Relaxed structures: Pbca ZnSb(010) on Pnnm OsAs2(001)

2 cells of ZnSb(010) on 3 of OsAs2(001), with [100] along [010]; the film is strained by +0.2% and +0.0% in the plane and +0.0% along its normal. The learned potential PET-MAD placed the film on the substrate, for up to three pairs of terminations. DFT then relaxed up to 6 Å on each side of the interface, with the rest of the substrate held and the rest of the film rigid, and the same atoms of each slab alone.

The interface (90 As, 45 Os, 48 Sb and 48 Zn atoms), relaxed in r2SCAN+rVV10:
231
Lattice="0 6.1967 0 -16.2332 0 0 0 0 57.6" pbc="T T F"
As -15.326 2.188 6.604
As -9.915 2.188 6.604
As -4.504 2.188 6.604
As -11.723 3.999 6.617
As -6.312 3.999 6.617
As -0.901 3.999 6.617
Os -10.822 0 6.764
Os -5.41 0 6.764
Os 0.001 0 6.764
As -12.607 0.836 8.059
As -7.196 0.836 8.059
As -1.785 0.836 8.059
Os -13.528 3.098 8.116
Os -8.117 3.098 8.116
Os -2.706 3.098 8.116
As -14.445 5.362 8.054
As -9.034 5.362 8.054
As -3.623 5.362 8.054
Os -10.823 0 9.641
Os -5.412 0 9.641
Os -0.001 0 9.641
As -15.311 2.268 9.628
As -9.9 2.268 9.628
As -4.489 2.268 9.628
As -11.745 3.93 9.631
As -6.334 3.93 9.631
As -0.923 3.93 9.631
As -12.593 0.826 11.145
As -7.182 0.826 11.145
As -1.771 0.826 11.145
Os -13.527 3.098 11.14
Os -8.116 3.098 11.14
Os -2.705 3.098 11.14
As -14.459 5.372 11.144
As -9.048 5.372 11.144
As -3.637 5.372 11.144
Os -10.822 0 12.673
Os -5.411 0 12.673
Os 0 0 12.673
As -15.31 2.269 12.673
As -9.899 2.269 12.673
As -4.488 2.269 12.673
As -11.745 3.927 12.673
As -6.334 3.927 12.673
As -0.923 3.927 12.673
As -12.604 0.829 14.187
As -7.193 0.829 14.187
As -1.782 0.829 14.187
Os -13.528 3.098 14.187
Os -8.117 3.098 14.187
Os -2.705 3.098 14.187
As -14.451 5.368 14.187
As -9.04 5.368 14.187
As -3.629 5.368 14.187
Os -10.822 0 15.7
Os -5.411 0 15.7
Os 0 0 15.7
As -15.31 2.269 15.7
As -9.899 2.269 15.7
As -4.488 2.269 15.7
As -11.745 3.927 15.7
As -6.334 3.927 15.7
As -0.923 3.927 15.7
As -12.604 0.829 17.214
As -7.193 0.829 17.214
As -1.782 0.829 17.214
Os -13.528 3.098 17.214
Os -8.117 3.098 17.214
Os -2.705 3.098 17.214
As -14.451 5.368 17.214
As -9.04 5.368 17.214
As -3.629 5.368 17.214
Os -10.822 0 18.728
Os -5.411 0 18.728
Os 0 0 18.728
As -15.31 2.269 18.728
As -9.899 2.269 18.728
As -4.488 2.269 18.728
As -11.745 3.927 18.728
As -6.334 3.927 18.728
As -0.923 3.927 18.728
As -12.604 0.829 20.241
As -7.193 0.829 20.241
As -1.782 0.829 20.241
Os -13.528 3.098 20.241
Os -8.117 3.098 20.241
Os -2.705 3.098 20.241
As -14.451 5.368 20.241
As -9.04 5.368 20.241
As -3.629 5.368 20.241
Os -10.822 0 21.755
Os -5.411 0 21.755
Os 0 0 21.755
As -15.31 2.269 21.755
As -9.899 2.269 21.755
As -4.488 2.269 21.755
As -11.745 3.927 21.755
As -6.334 3.927 21.755
As -0.923 3.927 21.755
As -12.595 0.828 23.284
As -7.186 0.824 23.296
As -1.795 0.816 23.274
Os -13.51 3.101 23.271
Os -8.116 3.097 23.27
Os -2.721 3.09 23.276
As -14.435 5.372 23.268
As -9.036 5.372 23.283
As -3.641 5.363 23.299
As -4.506 2.255 24.744
As -11.723 3.932 24.749
Os -16.23 6.186 24.71
Os -10.816 0.006 24.782
As -15.31 2.255 24.771
As -9.886 2.271 24.799
As -6.348 3.925 24.806
As -0.903 3.921 24.762
Os -5.411 6.179 24.796
As -1.709 0.816 26.33
Os -13.548 3.083 26.266
Os -8.122 3.107 26.259
Os -2.653 3.094 26.263
As -14.509 5.344 26.334
As -12.608 0.814 26.36
As -7.211 0.832 26.388
As -9.064 5.382 26.378
As -3.608 5.38 26.403
As -4.483 2.278 27.527
As -11.767 3.949 27.624
Os -16.201 6.157 27.736
Os -5.401 0.075 27.805
Os -10.914 6.176 27.796
As -15.229 2.197 27.937
As -9.894 2.321 27.881
As -6.36 3.889 27.921
As -0.886 3.867 27.881
Zn -6.31 1.908 29.531
Zn -7.175 5.58 29.711
Sb -12.043 0.495 30.118
Zn -14.139 2.366 30.103
Zn -15.717 5.629 30.084
Sb -4.041 0.137 30.162
Sb -9.568 3.564 30.268
Sb -1.783 3.487 30.386
Zn -4.149 2.508 31.447
Sb -13.668 4.773 31.457
Sb -7.965 1.66 31.561
Zn -11.797 2.803 31.557
Zn -1.643 5.829 31.611
Zn -9.853 6.027 31.579
Sb -16.222 1.728 31.672
Sb -5.705 4.671 31.722
Zn -7.782 2.884 33.917
Zn -13.909 5.917 33.87
Sb -12.018 1.728 34.02
Sb -3.885 1.722 34.034
Zn -15.95 2.882 33.997
Sb -9.723 4.828 34.011
Zn -5.77 5.98 33.956
Sb -1.631 4.825 34.089
Sb -16.067 0.381 35.34
Sb -7.95 0.381 35.34
Sb -13.768 3.487 35.352
Sb -5.652 3.487 35.352
Zn -9.876 2.361 35.502
Zn -1.759 2.361 35.502
Zn -11.862 5.462 35.52
Zn -3.745 5.462 35.52
Zn -15.924 5.461 37.737
Zn -7.808 5.461 37.737
Zn -13.937 2.358 37.753
Zn -5.82 2.358 37.753
Sb -12.013 0.379 37.919
Sb -3.896 0.379 37.919
Sb -9.712 3.487 37.906
Sb -1.595 3.487 37.906
Sb -16.097 1.689 39.194
Sb -7.981 1.689 39.194
Sb -13.796 4.8 39.186
Sb -5.679 4.8 39.186
Zn -11.874 2.818 39.352
Zn -3.758 2.818 39.352
Zn -9.882 5.907 39.361
Zn -1.766 5.907 39.361
Zn -15.929 2.821 41.596
Zn -7.812 2.821 41.596
Zn -13.939 5.908 41.588
Zn -5.822 5.908 41.588
Sb -12.04 1.689 41.756
Sb -3.923 1.689 41.756
Sb -9.733 4.802 41.762
Sb -1.616 4.802 41.762
Sb -16.067 0.381 43.03
Sb -7.95 0.381 43.03
Sb -13.768 3.487 43.042
Sb -5.652 3.487 43.042
Zn -9.876 2.361 43.192
Zn -1.759 2.361 43.192
Zn -11.862 5.462 43.21
Zn -3.745 5.462 43.21
Zn -13.937 2.358 45.443
Zn -5.82 2.358 45.443
Zn -15.924 5.461 45.427
Zn -7.808 5.461 45.427
Sb -12.013 0.379 45.609
Sb -3.896 0.379 45.609
Sb -9.712 3.487 45.596
Sb -1.595 3.487 45.596
Sb -16.074 1.684 46.855
Sb -7.957 1.684 46.855
Sb -13.787 4.784 46.853
Sb -5.671 4.784 46.853
Zn -11.875 2.806 47.048
Zn -3.758 2.806 47.048
Zn -9.856 5.897 47.062
Zn -1.739 5.897 47.062
Zn -15.577 2.705 49.257
Zn -7.46 2.705 49.257
Zn -14.266 5.799 49.262
Zn -6.149 5.799 49.262
Sb -12.235 1.644 49.424
Sb -4.118 1.644 49.424
Sb -9.497 4.737 49.43
Sb -1.381 4.737 49.43
Zn -9.763 2.045 50.043
Zn -1.647 2.045 50.043
Zn -11.958 5.149 50.06
Zn -3.842 5.149 50.06
Sb -16.094 0.362 51.002
Sb -7.977 0.362 51.002
Sb -13.75 3.457 51.004
Sb -5.634 3.457 51.004

The strained slab of Pbca ZnSb(010) alone (48 Sb and 48 Zn atoms), relaxed in r2SCAN+rVV10:
96
Lattice="0 6.1967 0 -16.2332 0 0 0 0 34.56" pbc="T T F"
Sb -12.04 0.351 6.729
Sb -3.923 0.351 6.729
Sb -9.631 3.45 6.734
Sb -1.514 3.45 6.734
Zn -13.804 2.067 7.683
Zn -5.688 2.067 7.684
Zn -15.987 5.171 7.688
Zn -7.87 5.172 7.687
Sb -8.136 1.647 8.34
Sb -0.019 1.647 8.34
Sb -13.536 4.74 8.329
Sb -5.419 4.74 8.33
Zn -11.471 2.66 8.449
Zn -3.355 2.66 8.45
Zn -10.203 5.763 8.451
Zn -2.087 5.764 8.451
Zn -15.914 2.807 10.715
Zn -7.797 2.807 10.715
Zn -13.879 5.895 10.703
Zn -5.762 5.895 10.703
Sb -11.985 1.693 10.884
Sb -3.868 1.693 10.884
Sb -9.708 4.796 10.886
Sb -1.591 4.796 10.886
Sb -16.044 0.366 12.148
Sb -7.927 0.366 12.148
Sb -13.745 3.473 12.16
Sb -5.628 3.473 12.16
Zn -9.852 2.347 12.31
Zn -1.735 2.347 12.31
Zn -11.838 5.448 12.328
Zn -3.722 5.448 12.328
Zn -15.901 5.447 14.546
Zn -7.784 5.447 14.546
Zn -13.913 2.344 14.562
Zn -5.796 2.344 14.562
Sb -11.989 0.364 14.727
Sb -3.873 0.364 14.727
Sb -9.688 3.473 14.714
Sb -1.571 3.473 14.714
Sb -16.074 1.675 16.002
Sb -7.957 1.675 16.002
Sb -13.772 4.786 15.995
Sb -5.655 4.786 15.995
Zn -11.851 2.804 16.16
Zn -3.734 2.804 16.16
Zn -9.858 5.893 16.169
Zn -1.742 5.893 16.169
Zn -15.905 2.807 18.404
Zn -7.789 2.807 18.404
Zn -13.915 5.894 18.396
Zn -5.799 5.894 18.396
Sb -12.016 1.675 18.565
Sb -3.9 1.675 18.565
Sb -9.709 4.787 18.57
Sb -1.593 4.787 18.57
Sb -16.044 0.366 19.838
Sb -7.927 0.366 19.838
Sb -13.745 3.473 19.85
Sb -5.628 3.473 19.85
Zn -9.852 2.347 20
Zn -1.735 2.347 20
Zn -11.838 5.448 20.018
Zn -3.722 5.448 20.018
Zn -15.901 5.447 22.236
Zn -7.784 5.447 22.236
Zn -13.913 2.344 22.252
Zn -5.796 2.344 22.252
Sb -11.989 0.364 22.418
Sb -3.873 0.364 22.418
Sb -9.688 3.473 22.404
Sb -1.571 3.473 22.404
Sb -16.05 1.67 23.664
Sb -7.934 1.67 23.664
Sb -13.764 4.77 23.662
Sb -5.647 4.77 23.662
Zn -11.851 2.792 23.857
Zn -3.735 2.792 23.857
Zn -9.832 5.883 23.871
Zn -1.716 5.883 23.871
Zn -15.553 2.691 26.066
Zn -7.437 2.691 26.066
Zn -14.242 5.785 26.07
Zn -6.126 5.785 26.07
Sb -12.211 1.629 26.232
Sb -4.094 1.629 26.232
Sb -9.474 4.723 26.238
Sb -1.357 4.723 26.238
Zn -9.739 2.031 26.852
Zn -1.623 2.031 26.852
Zn -11.935 5.135 26.868
Zn -3.818 5.135 26.868
Sb -16.07 0.347 27.81
Sb -7.953 0.347 27.81
Sb -13.727 3.443 27.813
Sb -5.61 3.443 27.813
